Relaxed structures: Au(001) on TiC(001) (rock salt structure)

The metal film is strained to fit the substrate, and the learned potential PET-MAD placed it. DFT then relaxed the substrate's upper half and the film's two nearest planes, with the rest of the film rigid.

The substrate's slab alone (36 C and 36 Ti atoms), relaxed in r2SCAN+rVV10:
72
Lattice="9.1659 0 0 0 9.1659 0 0 0 26.3336" pbc="T T F"
C 1.528 1.527 5.5
C 4.583 1.527 5.5
C 7.639 1.527 5.5
C 1.528 4.582 5.5
C 4.583 4.582 5.5
C 7.639 4.582 5.5
C 1.528 7.637 5.5
C 4.583 7.637 5.5
C 7.639 7.637 5.5
Ti 0 0 5.599
Ti 3.056 0 5.599
Ti 6.111 0 5.599
Ti 0 3.055 5.599
Ti 3.056 3.055 5.599
Ti 6.111 3.055 5.599
Ti 0 6.11 5.599
Ti 3.056 6.11 5.599
Ti 6.111 6.11 5.599
C 0 0 7.687
C 3.055 0 7.687
C 6.111 0 7.687
Ti 1.528 1.528 7.687
Ti 4.583 1.528 7.687
Ti 7.638 1.528 7.687
C 0 3.055 7.687
C 3.055 3.055 7.687
C 6.111 3.055 7.687
Ti 1.528 4.583 7.687
Ti 4.583 4.583 7.687
Ti 7.638 4.583 7.687
C 0 6.111 7.687
C 3.055 6.111 7.687
C 6.111 6.111 7.687
Ti 1.528 7.638 7.687
Ti 4.583 7.638 7.687
Ti 7.638 7.638 7.687
Ti 0 0 9.822
Ti 3.055 0 9.822
Ti 6.111 0 9.822
C 1.528 1.528 9.842
C 4.583 1.528 9.842
C 7.638 1.528 9.842
Ti 0 3.055 9.822
Ti 3.055 3.055 9.822
Ti 6.111 3.055 9.822
C 1.528 4.583 9.842
C 4.583 4.583 9.842
C 7.638 4.583 9.842
Ti 0 6.111 9.822
Ti 3.055 6.111 9.822
Ti 6.111 6.111 9.822
C 1.528 7.638 9.842
C 4.583 7.638 9.842
C 7.638 7.638 9.842
Ti 1.528 1.528 11.922
Ti 4.583 1.528 11.922
Ti 7.638 1.528 11.922
Ti 1.528 4.583 11.922
Ti 4.583 4.583 11.922
Ti 7.638 4.583 11.922
Ti 1.528 7.638 11.922
Ti 4.583 7.638 11.922
Ti 7.638 7.638 11.922
C 0 0.001 12.026
C 3.055 0.001 12.026
C 6.11 0.001 12.026
C 0 3.056 12.026
C 3.055 3.056 12.026
C 6.11 3.056 12.026
C 0 6.111 12.026
C 3.055 6.111 12.026
C 6.11 6.111 12.026

The strained film alone (40 Au atoms), relaxed in r2SCAN+rVV10:
40
Lattice="9.1659 0 0 0 9.1659 0 0 0 26.3336" pbc="T T F"
Au 7.905 0.373 14.331
Au 1.489 1.29 14.331
Au 4.239 2.206 14.331
Au 6.989 3.123 14.331
Au 0.572 4.039 14.331
Au 3.322 4.956 14.331
Au 6.072 5.873 14.331
Au 8.822 6.789 14.331
Au 2.406 7.706 14.331
Au 5.155 8.622 14.331
Au 3.324 0.375 16.361
Au 6.074 1.292 16.361
Au 8.824 2.208 16.361
Au 2.408 3.125 16.361
Au 5.157 4.041 16.361
Au 7.907 4.958 16.361
Au 1.491 5.875 16.361
Au 4.241 6.791 16.361
Au 6.991 7.708 16.361
Au 0.574 8.624 16.361
Au 7.912 0.38 18.425
Au 1.496 1.297 18.425
Au 4.245 2.213 18.425
Au 6.995 3.13 18.425
Au 0.579 4.046 18.425
Au 3.329 4.963 18.425
Au 6.079 5.88 18.425
Au 8.828 6.796 18.425
Au 2.412 7.713 18.425
Au 5.162 8.629 18.425
Au 3.329 0.38 20.475
Au 6.079 1.297 20.475
Au 8.828 2.213 20.475
Au 2.412 3.13 20.475
Au 5.162 4.046 20.475
Au 7.912 4.963 20.475
Au 1.496 5.88 20.475
Au 4.245 6.796 20.475
Au 6.995 7.713 20.475
Au 0.579 8.629 20.475
